Relaxed structures: amorphous SiO2/HfO2 with an oxide layer of 50% Ga and 50% Ra

Each slab has the added oxide between SiO2 below and HfO2 above. Learned potentials melted, quenched and relaxed it. DFT then relaxed only its middle, for up to 12 steps.

A slab (Ga4Hf24O106Ra4Si24), relaxed in r2SCAN:
162
Lattice="10.5 0 0 0 10.5 0 0 0 30" pbc="T T F"
O 6.726 3.791 5.435
O 4.233 2.712 5.505
O 1.91 1.123 5.894
O 9.252 4.657 5.931
Si 5.255 3.833 6.12
O 4.84 5.424 6.098
O 0.233 6.815 6.248
O 0.331 9.541 6.27
Si 3.357 1.663 6.421
Si 7.985 3.82 6.463
O 4.16 0.255 6.649
O 8.543 8.26 6.723
O 8.288 2.269 6.781
Si 10.364 5.351 6.886
Si 10.164 8.204 6.883
Si 1.011 0.326 6.996
O 1.026 4.237 7.029
O 6.202 9.382 7.122
O 4.175 7.852 7.255
Si 4.406 6.244 7.464
Si 4.647 9.438 7.502
O 10.489 1.35 7.701
O 2.946 2.609 7.702
O 5.408 3.419 7.716
Si 7.622 9.087 7.776
O 7.623 4.59 7.853
O 3.037 5.492 7.855
Si 8.918 1.454 8.019
Si 2.288 4.052 8.03
O 8.337 10.475 8.113
O 1.908 10.267 8.22
O 9.9 5.67 8.418
O 10.433 8.205 8.497
Si 6.268 4.406 8.706
O 5.475 5.844 8.673
O 4.267 9.809 9.043
O 7.386 8.302 9.161
O 8.599 2.178 9.417
Si 10.288 6.881 9.424
O 1.784 3.975 9.584
Si 2.773 10.162 9.589
O 6.535 3.727 10.132
O 1.114 6.44 10.235
O 2.985 0.989 10.518
Si 7.502 2.466 10.533
O 9.089 6.991 10.514
O 2.142 9.043 10.588
O 6.591 1.131 10.687
Si 7.771 7.904 10.671
Si 1.296 4.923 10.817
O 6.351 7.249 11.148
O 10.323 4.487 11.386
O 8.344 2.839 11.847
O 8.212 9.031 11.77
O 2.417 4.928 11.969
Si 6.13 0.528 12.121
Si 3.277 1.127 12.116
O 3.782 7.778 12.184
Si 2.439 8.731 12.175
O 5.649 9.491 12.216
Si 5.378 7.903 12.264
Si 9.05 4.213 12.361
O 4.825 1.349 12.546
O 7.812 5.26 12.479
O 2.608 2.467 12.697
O 2.713 10.248 12.808
O 7.448 0.716 13.041
O 4.718 4.265 13.133
O 1.339 7.965 13.051
Si 3.097 4.02 13.153
Si 8.341 9.865 13.192
Ga 6.255 5.12 13.423
O 5.875 7.033 13.599
O 9.907 10.008 13.554
O 9.636 4.003 13.864
Ga 0.048 8.402 14.261
O 7.641 9.206 14.473
O 2.417 4.193 14.571
O 9.204 6.998 14.652
Ga 7.316 7.486 14.749
Ra 0.653 1.871 14.814
O 7.13 5.101 15.177
Ga 9.082 5.15 15.162
O 0.72 8.681 15.942
Ra 2.045 6.027 16.309
O 6.605 7.49 16.396
O 2.527 0.749 16.48
O 9.453 1.182 16.685
O 9.85 4.776 16.73
Hf 6.46 5.678 17.123
O 3.506 8.35 17.107
O 4.472 5.365 17.2
Hf 1.949 9.64 17.229
Ra 8.739 8.866 17.518
Ra 4.405 1.749 18.108
O 8.058 6.115 18.301
Hf 9.703 1.582 18.496
O 0.537 10.409 18.597
O 0.504 3.241 18.693
O 6.025 3.99 18.651
O 0.4 6.587 18.669
O 5.767 9.971 18.654
Hf 9.646 4.921 18.802
Hf 4.487 8.468 18.843
O 5.773 6.846 18.856
O 8.477 3.155 19.029
Hf 4.418 5.227 19.238
O 2.878 9.594 19.235
O 8.313 0.446 19.321
O 3.015 3.952 19.351
O 3.231 6.853 19.709
O 8.088 8.472 20.222
O 2.75 1.506 20.314
Hf 1.57 3.116 20.398
Hf 7.029 3.474 20.353
Hf 1.367 6.835 20.353
Hf 7.157 6.806 20.402
Hf 6.86 10.186 20.358
Hf 1.489 10.444 20.409
O 8.308 5.14 20.613
O 6.064 1.638 20.744
O 0.213 1.545 20.843
O 0.553 5.012 20.814
O 5.627 5.061 20.911
O 5.532 8.518 20.875
O 0.62 8.579 20.894
O 1.603 3.313 22.526
O 6.852 3.315 22.525
O 1.6 6.803 22.527
O 6.851 6.806 22.527
O 1.598 10.304 22.523
O 6.848 10.309 22.521
O 4.325 3.306 22.725
O 9.573 3.307 22.719
O 4.323 6.803 22.726
O 9.573 6.806 22.723
O 4.32 10.302 22.719
O 9.572 10.307 22.713
Hf 0.186 1.557 23.005
Hf 5.434 1.553 23.007
Hf 0.189 5.056 23.009
Hf 5.439 5.055 23.013
Hf 0.185 8.556 23.006
Hf 5.434 8.553 23.009
Hf 2.85 3.303 24.112
Hf 8.101 3.305 24.109
Hf 2.849 6.801 24.114
Hf 8.101 6.806 24.112
Hf 2.848 10.3 24.11
Hf 8.1 10.306 24.105
O 3.993 1.548 24.532
O 1.552 1.557 24.479
O 6.803 1.559 24.478
O 9.245 1.553 24.53
O 1.556 5.056 24.487
O 3.998 5.051 24.539
O 6.806 5.059 24.488
O 9.248 5.054 24.533
O 1.552 8.553 24.482
O 3.993 8.553 24.537
O 6.804 8.56 24.48
O 9.245 8.559 24.531

A slab (Ga4Hf24O106Ra4Si24), relaxed in r2SCAN:
162
Lattice="10.5 0 0 0 10.5 0 0 0 30" pbc="T T F"
O 2.177 1.953 5.313
O 4.917 3.121 5.575
O 10.025 1.533 5.731
O 7.594 2.522 5.827
O 1.139 9.95 5.833
O 7.888 10.375 5.96
Si 1.027 1.058 6.091
Si 3.613 2.255 6.086
O 4.228 0.771 6.26
Si 8.544 1.323 6.376
Si 6.32 3.353 6.412
O 6.665 4.953 6.419
O 7.317 7.693 6.357
O 0.892 7.412 6.571
O 9.104 5.886 6.692
O 3.289 8.769 6.711
O 0.946 4.78 6.914
Si 1.653 8.799 6.88
Si 7.544 6.204 6.999
Si 7.343 9.203 6.96
Si 0.102 6.146 7.221
Si 4.272 9.977 7.229
O 3.107 3.1 7.386
O 5.803 9.532 7.352
O 1.308 1.248 7.697
O 6.145 2.661 7.89
Si 2.081 4.221 7.921
O 8.712 1.345 8.02
O 8.376 9.32 8.24
O 3.034 5.487 8.277
O 1.35 9.315 8.422
O 3.615 0.023 8.614
O 7.179 6.339 8.578
Si 2.012 0.276 8.808
O 10.498 6.438 8.801
Si 8.544 0.18 9.144
O 5.169 4.547 9.29
O 4.846 7.155 9.322
Si 5.677 3.041 9.387
O 1.565 3.811 9.414
Si 4.11 5.735 9.407
O 9.045 4.5 9.802
Si 6.402 7.094 9.863
O 9.934 0.015 10.046
O 4.453 2.182 10.054
O 7.341 0.297 10.19
Si 9.898 5.806 10.169
O 2.06 0.923 10.29
O 6.963 2.925 10.305
O 6.798 8.507 10.478
Si 8.392 3.406 10.825
Si 1.991 4.525 10.827
O 3.237 5.541 10.761
Si 3.223 1.776 10.989
O 9.52 2.286 10.969
O 8.972 6.816 11.032
O 0.659 5.402 11.218
O 6.27 6.071 11.153
Si 9.819 0.785 11.514
O 2.52 3.159 11.645
Si 7.28 9.756 11.587
O 8.601 0.059 12.269
O 8.149 4.012 12.271
O 5.994 10.411 12.425
O 3.729 1.257 12.455
O 0.551 0.935 12.564
Si 8.493 7.028 12.587
Si 5.886 5.778 12.695
O 7.739 8.43 12.743
O 5.234 4.312 12.911
O 2.587 5.106 13.22
Si 4.868 0.441 13.437
O 7.385 6.029 13.437
Ga 0.862 5.689 13.539
O 9.785 6.623 13.471
O 4.929 6.812 13.491
Hf 3.633 3.333 13.578
O 0.164 4.009 13.577
Ga 0.447 2.174 13.886
Hf 8.712 4.225 14.14
O 5.088 1.887 14.32
O 4.344 9.854 14.442
O 9.308 2.234 14.715
O 2.079 2.39 14.768
Hf 3.531 6.253 14.839
O 1.485 6.618 15.11
O 7.174 3.755 15.344
O 3.736 4.311 15.5
Ra 6.653 8.412 15.466
O 7.187 0.573 15.715
Ga 6.305 2.154 15.699
O 9.23 5.258 15.826
O 4.296 7.214 16.257
Ga 2.384 3.239 16.445
Ra 2.538 9.729 16.45
Hf 9.02 1.105 16.506
O 0.007 10.49 16.613
Hf 0.2 6.42 16.839
Hf 7.991 4.328 17.245
O 9.261 7.731 17.241
O 9.622 2.878 17.321
O 1.342 4.482 17.343
O 3.114 1.916 17.465
O 6.4 2.899 17.462
O 7.1 5.974 17.797
O 1.522 7.533 17.893
O 8.106 0.884 18.347
O 9.627 5.446 18.383
Ra 4.446 5.554 18.408
Hf 10.495 3.715 18.892
Hf 8.343 7.17 18.944
O 4.153 8.363 18.98
O 7.345 8.908 18.973
Hf 6.664 1.903 19.245
Hf 3.306 1.442 19.416
O 5.224 0.394 19.506
O 8.372 3.361 19.485
O 2.165 10.203 19.479
O 1.648 2.854 19.652
O 4.886 2.984 19.693
Hf 1.885 8.136 19.728
Hf 5.614 8.857 20.024
Ra 9.714 10.259 19.975
O 10.276 7.416 20.145
O 2.932 6.628 20.283
O 6.608 6.93 20.27
O 10.345 4.562 20.961
O 6.936 1.928 21.332
O 3.295 4.456 21.346
O 6.78 4.491 21.3
O 3.228 1.916 21.414
O 10.198 2.056 21.418
Hf 8.539 3.567 21.626
Hf 1.566 3.536 21.673
Hf 5.038 3.585 21.684
O 1.521 7.993 22.012
O 5.022 7.992 22.007
O 8.535 7.989 22.011
Hf 3.292 6.458 22.209
Hf 6.797 6.456 22.209
Hf 10.292 6.455 22.211
O 1.526 0.063 22.689
O 5.031 0.065 22.677
O 8.525 0.059 22.692
O 1.541 5.47 22.708
O 5.042 5.472 22.706
O 8.541 5.466 22.716
Hf 3.273 1.164 23.226
Hf 6.774 1.163 23.238
Hf 10.271 1.162 23.236
O 1.531 2.5 23.391
O 5.03 2.499 23.393
O 8.532 2.496 23.409
Hf 1.528 8.895 23.818
Hf 5.029 8.9 23.813
Hf 8.531 8.892 23.819
O 6.782 7.647 23.947
O 3.282 7.645 23.95
O 10.282 7.641 23.956
O 3.284 10.086 24.529
O 6.771 10.085 24.538
O 10.277 10.082 24.538

A slab (Ga4Hf24O106Ra4Si24), relaxed in r2SCAN:
162
Lattice="10.5 0 0 0 10.5 0 0 0 29" pbc="T T F"
O 7.251 0.693 5.124
O 4.544 0.043 5.208
O 0.292 7.362 5.155
O 9.718 9.804 5.24
O 3.735 7.748 5.349
O 1.915 9.595 5.28
O 5.562 2.706 5.598
O 0.119 4.393 5.572
Si 0.486 8.895 5.724
Si 3.477 9.357 5.73
Si 5.759 1.071 5.761
Si 8.717 0.44 5.856
O 9.642 1.796 5.854
O 4.323 5.068 5.854
Si 0.344 5.976 6.051
Si 3.5 6.407 6.311
Si 5.507 4.121 6.47
O 1.92 6.02 6.529
Si 10.071 3.192 6.567
O 6.832 5.11 6.601
O 9.479 6.137 6.981
O 8.721 3.647 7.331
O 8.28 10.356 7.327
O 5.866 0.78 7.357
O 0.529 8.757 7.359
O 3.595 9.379 7.358
Si 8.234 5.179 7.468
O 4.152 6.838 7.738
O 6.113 8.684 7.744
O 0.654 3.058 7.783
O 5.189 3.599 7.978
Si 6.819 10.139 8.011
Si 4.563 8.34 8.162
O 0.574 0.648 8.354
Si 0.458 9.596 8.731
O 7.99 5.501 9.019
Si 0.655 2.088 9.064
Si 4.977 4.099 9.496
O 9.552 9.521 9.576
O 6.904 10.466 9.563
O 3.401 4.093 9.801
O 4.477 8.217 9.785
O 1.553 9.031 9.814
O 5.387 5.601 9.855
O 1.973 2.01 9.974
O 9.961 2.554 10.066
O 5.716 3.002 10.441
Si 7.962 6.292 10.411
O 6.834 7.43 10.493
O 9.289 7.202 10.595
Si 5.248 7.029 10.669
Si 2.634 3.176 10.863
Si 9.206 8.766 10.958
Si 7.155 0.268 11.095
O 1.757 6.921 11.395
Si 1.53 8.51 11.354
O 8.16 1.466 11.485
O 1.497 4.16 11.467
Si 9.622 2.16 11.601
O 7.982 5.306 11.699
O 7.953 9.469 11.729
O 5.758 0.707 11.791
Si 5.296 2.321 11.87
O 3.647 2.491 11.941
O 10.49 8.893 11.978
O 0.247 1.216 12.218
O 4.807 6.921 12.165
Si 1.508 5.571 12.294
O 2.267 9.431 12.475
O 9.346 3.337 12.709
O 10.436 5.695 12.844
Si 8.995 4.918 12.897
O 5.982 2.968 13.127
Ga 0.808 10.339 13.24
O 2.503 5.446 13.512
Ra 4.282 8.515 14.2
O 8.363 5.18 14.376
Ra 7.631 1.284 14.463
Ra 4.922 4.744 14.646
O 10.374 10.4 14.792
O 5.391 0.285 14.982
O 2.583 10.496 15.312
Ra 0.934 5.234 15.512
Ga 4.016 1.088 15.733
Ga 8.107 6.5 15.674
O 6.407 7.082 15.901
O 2.671 7.23 15.943
O 9.665 7.37 15.929
O 6.29 2.815 16.083
O 3.184 2.723 16.18
Ga 1.031 10.289 16.188
O 0.945 8.96 17.513
O 8.212 6.053 17.637
O 0.938 1.03 17.712
O 4.387 0.962 17.727
O 4.549 8.765 17.659
O 8.138 0.975 17.784
Hf 6.264 2.178 17.845
O 0.798 3.544 17.811
O 4.433 6.209 17.805
Hf 2.781 7.566 17.793
O 7.913 8.648 17.835
O 0.964 6.381 17.936
Hf 6.133 7.54 17.903
Hf 9.758 7.667 17.937
Hf 2.734 2.431 18.107
Hf 9.647 2.397 18.404
O 7.796 3.408 18.436
O 4.847 3.399 18.57
Hf 4.491 10.127 19.306
Hf 7.913 10.092 19.318
Hf 0.959 5.012 19.387
Hf 4.343 5.089 19.427
Hf 8.128 5.111 19.4
O 2.707 9.085 19.413
Hf 1.032 10.196 19.355
O 2.638 3.896 19.493
O 9.785 9.137 19.471
O 6.174 8.956 19.568
O 6.276 6.112 19.691
O 6.24 1.002 19.764
O 2.698 1.121 19.78
O 9.78 3.874 19.788
O 2.721 6.368 19.829
O 9.687 6.429 19.794
O 9.816 1.132 19.872
O 0.988 5.191 21.49
O 4.487 5.189 21.488
O 7.984 5.191 21.491
O 0.989 10.441 21.487
O 4.486 10.438 21.489
O 7.984 10.441 21.486
O 0.988 2.468 21.683
O 4.486 2.465 21.684
O 7.986 2.467 21.682
O 0.986 7.716 21.681
O 4.486 7.713 21.683
O 7.986 7.716 21.683
Hf 2.736 1.35 21.974
Hf 6.236 1.35 21.974
Hf 9.736 1.353 21.97
Hf 2.735 6.6 21.972
Hf 6.235 6.6 21.974
Hf 9.735 6.601 21.974
Hf 0.988 3.936 23.074
Hf 4.487 3.935 23.072
Hf 7.986 3.936 23.074
Hf 0.987 9.186 23.07
Hf 4.487 9.184 23.072
Hf 7.986 9.186 23.07
O 2.737 5.227 23.445
O 6.234 5.227 23.446
O 9.736 5.229 23.447
O 2.735 10.477 23.446
O 6.237 10.477 23.445
O 9.735 10.479 23.44
O 2.736 2.786 23.501
O 6.237 2.786 23.5
O 9.736 2.788 23.498
O 2.735 8.036 23.497
O 6.236 8.036 23.499
O 9.736 8.039 23.498

A slab (Ga4Hf24O106Ra4Si24), relaxed in r2SCAN:
162
Lattice="10.5 0 0 0 10.5 0 0 0 29" pbc="T T F"
O 6.674 5.241 5.075
O 9.338 4.465 5.216
O 5.724 2.921 5.319
O 8.583 6.984 5.304
O 5.652 0.36 5.449
O 3.814 4.537 5.53
O 0.122 8.522 5.547
O 7.84 9.416 5.543
O 0.932 2.723 5.592
Si 8.158 5.497 5.705
O 5.369 8.294 5.695
O 1.144 0.239 5.79
Si 5.435 4.437 5.774
O 3.397 1.702 5.882
O 3.029 6.829 5.911
Si 9.041 8.372 5.961
Si 5.002 1.686 6.065
Si 6.322 9.556 6.109
Si 0.051 3.935 6.17
Si 1.845 1.586 6.292
O 1.177 5.092 6.392
O 2.973 9.179 6.436
Si 1.333 9.261 6.393
Si 2.759 5.348 6.493
Si 4.019 7.942 6.527
O 5.596 4.886 7.336
O 8.157 5.403 7.332
O 5.412 1.902 7.61
O 9.838 3.473 7.564
O 8.956 8.503 7.583
O 6.14 9.698 7.727
O 1.737 1.59 7.912
O 4.577 7.365 7.964
O 0.969 8.95 7.95
O 3.217 5.222 8.075
Si 8.679 4.283 8.383
Si 4.744 5.787 8.389
O 9.903 0.354 8.645
Si 9.995 9.21 8.595
O 7.448 3.324 8.841
Si 6.159 2.376 8.964
Si 0.806 1.075 9.154
Si 6.198 10.058 9.3
O 6.803 1.028 9.562
O 9.49 4.577 9.707
O 5.321 5.595 9.852
O 5.057 2.973 10.001
O 7.95 6.703 9.977
O 1.702 10.492 9.988
O 9.761 8.646 10.072
O 7.148 9.091 10.115
O 4.769 10.087 10.129
O 0.472 2.153 10.31
Si 8.331 8.113 10.614
O 1.925 8.02 10.836
Ga 6.788 5.697 10.921
O 2.663 3.156 11.216
O 0.141 6.174 11.18
Si 9.628 4.908 11.26
Si 1.725 9.544 11.278
Si 4.257 2.994 11.407
Si 1.155 2.72 11.675
Si 4.561 10.466 11.697
O 2.924 5.907 11.77
Si 1.514 6.761 11.765
O 8.136 4.892 11.928
O 4.637 1.555 12.095
O 0.058 3.85 12.127
O 5.667 6.62 12.234
O 8.23 8.126 12.228
O 3.074 9.984 12.17
O 4.76 4.214 12.404
O 0.598 9.731 12.396
Si 4.279 5.776 12.629
O 5.618 9.75 12.685
Ga 6.547 8.189 12.856
O 1.34 1.862 13.029
O 1.167 7.054 13.291
Hf 1.371 0.113 14.025
O 3.997 6.35 14.158
Ga 2.196 6.906 14.726
O 6.713 8.072 14.657
O 10.341 0.494 15.043
Ra 5.674 0.394 15.267
O 1.765 8.668 15.31
Ra 9.781 3.037 15.362
O 2.802 0.53 15.486
O 4.394 2.658 15.726
O 1.45 5.749 15.878
Hf 5.663 6.942 15.909
Ra 9.117 8.855 15.931
O 6.639 4.962 16.265
Ga 5.033 4.127 16.526
O 4.46 8.476 16.478
O 7.972 0.983 16.834
O 4.138 5.805 16.825
Hf 2.882 1.905 16.97
O 1.468 3.315 16.977
Hf 2.671 9.225 16.992
O 6.947 7.295 17.352
Hf 2.257 5.172 17.538
O 4.191 0.41 17.723
O 1.667 0.285 17.933
O 9.031 3.909 17.935
O 9.527 7.028 17.865
O 3.793 3.64 17.986
Hf 7.965 5.628 18.147
O 1.948 7.628 18.127
Hf 7.678 1.336 18.703
O 6.004 2.305 18.96
O 1.013 5.264 19.147
O 6.352 5.168 19.207
Ra 5.027 7.6 19.204
O 6.661 10.265 19.348
Hf 0.205 7.202 19.368
Hf 4.832 0.602 19.592
Hf 10.208 3.719 19.619
O 0.905 2.15 19.742
Hf 4.836 3.978 19.712
O 0.062 9.213 19.707
Hf 1.322 0.233 19.916
O 9.048 5.699 20.038
O 8.774 2.255 20.128
O 3.669 5.529 20.099
O 3.293 9.696 20.062
O 3.713 2.173 20.195
O 4.916 0.447 21.766
O 10.167 0.455 21.77
O 4.91 3.95 21.761
O 10.161 3.964 21.767
O 4.917 7.445 21.769
O 10.169 7.469 21.778
O 2.386 0.453 21.962
O 7.636 0.454 21.966
O 2.381 3.953 21.954
O 7.633 3.959 21.96
O 2.387 7.456 21.965
O 7.639 7.458 21.973
Hf 3.497 2.204 22.243
Hf 8.746 2.209 22.247
Hf 3.501 5.702 22.244
Hf 3.502 9.204 22.249
Hf 8.751 5.708 22.257
Hf 8.755 9.209 22.261
Hf 6.159 3.953 23.349
Hf 0.913 0.457 23.355
Hf 6.162 0.452 23.354
Hf 0.913 3.957 23.35
Hf 0.919 7.458 23.36
Hf 6.164 7.451 23.357
O 4.862 2.203 23.719
O 10.113 2.216 23.721
O 4.866 5.696 23.722
O 10.12 5.712 23.73
O 4.867 9.2 23.727
O 10.118 9.216 23.741
O 2.057 2.208 23.772
O 7.304 2.205 23.772
O 2.063 5.703 23.771
O 7.309 5.701 23.781
O 2.062 9.209 23.778
O 7.308 9.205 23.783

A slab (Ga4Hf24O106Ra4Si24), relaxed in r2SCAN:
162
Lattice="10.5 0 0 0 10.5 0 0 0 29" pbc="T T F"
O 9.456 5.36 5.074
O 6.75 5.894 5.095
O 4.896 7.964 5.07
O 4.37 0.25 5.37
O 0.571 7.324 5.37
O 1.628 4.806 5.456
O 4.18 5.397 5.528
O 2.514 9.02 5.471
Si 5.356 6.507 5.689
O 6.089 2.103 5.837
O 3.513 2.834 5.815
Si 0.357 5.767 5.809
Si 4.083 9.208 5.794
O 0.042 10.028 5.824
Si 8.049 5.33 5.901
Si 1.043 8.726 6.031
Si 3.06 4.377 6.129
Si 4.574 1.642 6.188
O 7.927 3.803 6.409
O 8.487 1.21 6.606
Si 7.349 2.369 6.817
Si 9.803 0.37 7.028
O 8.207 6.273 7.221
O 5.62 6.753 7.271
O 0.142 5.611 7.43
O 4.476 9.098 7.375
O 1.114 8.47 7.623
O 0.369 1.413 7.733
O 4.504 1.344 7.793
O 2.906 4.525 7.752
Si 4.758 7.742 8.209
O 9.441 9.755 8.157
Si 9.351 6.058 8.335
O 6.78 2.412 8.354
O 3.315 7.041 8.375
Si 0.017 8.71 8.781
Si 5.466 1.677 9.046
Si 2.874 5.6 8.971
O 9.569 7.467 9.205
Si 0.635 1.703 9.317
O 0.876 3.267 9.384
O 9.414 5.021 9.593
O 5.348 8.197 9.634
O 1.968 0.859 9.717
O 1.446 5.733 9.711
O 5.68 0.303 9.871
O 4.81 2.728 10.055
O 3.943 5.197 10.091
O 0.857 9.015 10.109
Si 0.415 4.57 10.219
O 9.929 1.233 10.338
Si 5.106 9.48 10.644
Si 1.943 10.134 10.778
Si 4.842 4.116 10.866
O 3.457 9.598 10.935
O 6.326 4.722 10.984
Ga 9.637 7.851 11.244
O 8.075 7.012 11.605
O 0.491 4.226 11.749
O 9.029 9.568 11.724
Si 9.91 0.482 11.816
O 1.011 0.096 12.032
O 5.944 9.216 11.982
O 0.492 7.096 12.07
O 4.217 3.92 12.352
Hf 7.322 5.393 12.523
O 9.251 1.366 13.004
Hf 7.467 8.472 13.164
O 4.854 1.556 13.441
O 8.825 4.335 13.376
O 6.479 3.57 13.52
Ga 0.199 4.346 13.539
O 6.469 6.775 13.644
Si 4.862 3.145 13.679
Si 0.357 7.349 13.684
Ga 8.085 2.674 13.838
O 9.305 7.824 13.965
O 1.546 8.324 14.097
O 3.779 9.376 14.259
Ga 5.13 0.05 14.367
O 0.728 5.899 14.374
Ra 3.736 6.556 14.478
O 6.822 9.728 14.565
O 0.502 2.994 14.665
O 1.198 0.117 14.827
O 4.182 3.814 14.948
Si 2.361 9.516 15.148
Hf 10.254 1.249 15.404
O 8.164 1.884 15.445
O 9.279 10.039 15.978
O 5.524 0.658 16.17
O 3.024 0.31 16.255
O 2.522 8.288 16.29
Hf 7.526 0.102 16.524
Ra 2.36 3.15 16.838
Si 4.298 0.362 17.195
O 10.479 1.942 17.268
Ra 9.841 7.828 17.301
O 7.323 9.104 17.885
O 4.425 6.829 18.141
O 4.521 9.499 18.086
O 7.669 6.416 18.209
O 1.273 9.586 18.218
O 7.92 1.045 18.299
Hf 2.792 8.12 18.278
O 4.243 1.452 18.37
O 1.49 6.688 18.706
Hf 9.266 2.494 18.793
Hf 6.125 7.587 18.768
O 10 4.411 18.864
O 7.658 3.567 19.42
O 2.384 4.065 19.395
Ra 4.931 3.761 19.767
Hf 0.962 5.226 19.882
Hf 8.148 5.421 19.864
O 9.574 9.419 19.907
Hf 7.736 10.221 19.907
Hf 4.373 0.004 20.038
Hf 0.951 10.267 19.988
O 2.855 9.002 20.152
O 6.102 9.059 20.19
O 9.961 1.462 20.32
O 6.369 6.346 20.408
O 2.679 1.083 20.493
O 6.151 1.124 20.485
O 9.765 6.414 20.521
O 0.997 5.231 22.101
O 4.504 5.232 22.103
O 7.997 5.228 22.105
O 0.997 10.481 22.101
O 4.507 10.481 22.102
O 7.998 10.479 22.105
O 0.996 2.504 22.294
O 4.499 2.506 22.296
O 7.996 2.504 22.302
O 0.999 7.755 22.293
O 4.501 7.756 22.297
O 7.999 7.754 22.299
Hf 2.749 1.392 22.585
Hf 6.247 1.388 22.59
Hf 9.746 1.389 22.588
Hf 2.749 6.641 22.585
Hf 6.25 6.639 22.589
Hf 9.748 6.64 22.587
Hf 0.998 3.975 23.683
Hf 4.499 3.975 23.686
Hf 7.997 3.975 23.688
Hf 1 9.225 23.684
Hf 4.502 9.225 23.686
Hf 8 9.224 23.688
O 2.75 0.018 24.054
O 6.249 0.015 24.064
O 9.749 0.017 24.061
O 2.746 2.828 24.109
O 6.245 2.825 24.116
O 9.749 2.827 24.113
O 2.747 5.268 24.055
O 6.248 5.265 24.062
O 9.747 5.267 24.059
O 2.749 8.078 24.11
O 6.25 8.074 24.115
O 9.752 8.077 24.111

A slab (Ga4Hf24O106Ra4Si24), relaxed in r2SCAN:
162
Lattice="10.5 0 0 0 10.5 0 0 0 29" pbc="T T F"
O 3.771 7.743 5.16
O 9.585 5.311 5.263
O 9.933 0.17 5.438
O 9.465 2.635 5.386
O 1.26 6.575 5.437
O 5.697 9.625 5.44
O 1.648 9.165 5.537
O 7.476 1.032 5.8
O 9.752 8.157 5.816
O 6.062 6.858 5.931
Si 2.315 7.725 5.856
Si 5.131 8.196 5.947
Si 10.224 6.617 6.001
O 4.958 1.707 6.137
Si 9.016 1.282 6.154
Si 9.757 3.975 6.191
Si 0.182 9.459 6.153
Si 6.038 0.501 6.263
O 5.662 4.224 6.505
O 0.708 3.971 6.908
Si 4.71 3.021 7.075
O 3.136 3.356 7.103
Si 5.891 5.716 7.105
O 8.655 4.036 7.38
O 2.402 7.455 7.466
O 4.741 8.423 7.517
O 9.818 6.382 7.573
O 0.458 9.829 7.729
O 6.136 0.165 7.823
O 9.345 1.273 7.774
Si 1.774 3.389 7.973
O 4.539 5.926 7.996
O 7.151 5.95 8.094
Si 8.667 5.42 8.214
Si 3.788 7.325 8.273
O 1.317 1.88 8.404
Si 0.189 0.711 8.563
O 5.104 2.772 8.619
O 1.905 4.54 9.18
Si 6.491 10.333 9.342
O 3.172 7.114 9.74
O 7.657 9.262 9.709
O 8.718 5.282 9.821
O 6.978 1.279 9.869
Si 5.88 2.454 10.02
O 0.287 0.249 10.093
O 5.083 9.953 10.109
Si 2.397 5.726 10.242
O 6.716 3.679 10.578
Si 7.472 5.078 10.865
O 6.188 6.092 10.936
O 3.586 5.019 11.103
O 1.167 6.334 11.127
O 2.74 0.424 11.171
O 4.875 1.845 11.188
O 9.567 7.992 11.165
Si 8.345 9.06 11.197
Si 4.344 0.279 11.315
Si 1.196 0.014 11.425
O 8.725 0.045 11.749
Si 4.811 5.804 11.847
O 1.27 8.975 11.918
Si 0.441 7.55 11.96
O 8.268 5.072 12.264
O 4.287 7.273 12.306
O 7.316 8.51 12.271
O 0.486 0.988 12.546
O 4.8 10.095 12.725
O 8.715 2.512 12.822
Ga 5.639 8.366 12.807
Si 9.335 0.986 12.912
O 5.249 4.878 13.093
Si 8.689 4.043 13.444
O 0.274 7.178 13.527
O 10.189 4.324 13.981
Ra 5.658 2.01 14.209
O 9.142 0.478 14.394
O 6.11 7.484 14.403
O 7.506 4.24 14.541
Ga 6.234 5.627 14.474
O 3.382 3.058 14.791
Ga 0.211 5.869 14.889
Ra 0.998 2.144 15.05
Ra 3.434 8.481 15.29
Ra 8.307 8.64 15.36
Ga 3.468 4.558 15.691
O 1.903 5.689 15.771
O 5.097 5.428 15.911
O 9.239 6.179 15.928
O 5.31 0 15.989
O 2.1 10.482 16.139
O 3.53 4.363 17.63
O 0.202 4.468 17.697
O 7.192 4.531 17.726
O 7.117 7.03 17.731
Hf 5.602 0.494 17.82
O 0.114 1.748 17.779
O 7.263 1.761 17.785
O 3.643 6.993 17.76
O 7.4 9.724 17.759
O 10.467 9.725 17.825
O 3.679 1.447 17.926
Hf 8.95 5.693 17.921
O 0.268 7.006 17.89
Hf 1.764 0.446 17.965
Hf 5.493 5.655 17.988
Hf 1.847 5.668 18.1
Hf 8.927 0.445 18.34
O 5.229 9.389 19.027
O 2.113 9.372 19.161
Hf 3.659 2.948 19.306
Hf 0.18 3.142 19.321
Hf 7.16 3.144 19.299
Hf 0.153 8.338 19.334
Hf 7.18 8.32 19.287
O 5.349 4.216 19.418
Hf 3.693 8.137 19.407
O 8.94 4.238 19.489
O 1.937 4.223 19.557
O 8.895 6.976 19.667
O 1.873 1.704 19.779
O 5.481 1.718 19.766
O 8.93 1.749 19.842
O 1.941 6.913 19.822
O 5.46 6.923 19.771
O 8.892 9.498 19.767
O 0.172 2.848 21.45
O 3.678 2.847 21.443
O 7.176 2.848 21.446
O 0.177 8.098 21.46
O 3.679 8.099 21.46
O 7.18 8.102 21.461
O 0.176 0.321 21.647
O 3.677 0.319 21.646
O 0.178 5.573 21.647
O 3.678 5.573 21.643
O 7.177 5.575 21.648
O 7.177 0.32 21.654
Hf 1.927 1.437 21.93
Hf 5.426 1.435 21.931
Hf 8.926 1.438 21.936
Hf 1.928 6.69 21.941
Hf 5.427 6.69 21.94
Hf 8.928 6.691 21.942
Hf 0.176 4.101 23.034
Hf 3.677 4.1 23.028
Hf 7.175 4.099 23.032
Hf 0.177 9.355 23.042
Hf 3.676 9.354 23.043
Hf 7.177 9.352 23.046
O 1.928 2.808 23.399
O 5.425 2.806 23.401
O 8.923 2.808 23.407
O 1.927 8.06 23.414
O 5.428 8.058 23.416
O 8.93 8.06 23.417
O 1.927 0.004 23.464
O 5.423 0.001 23.468
O 8.928 0.003 23.468
O 1.928 5.248 23.461
O 5.424 5.247 23.461
O 8.926 5.248 23.462
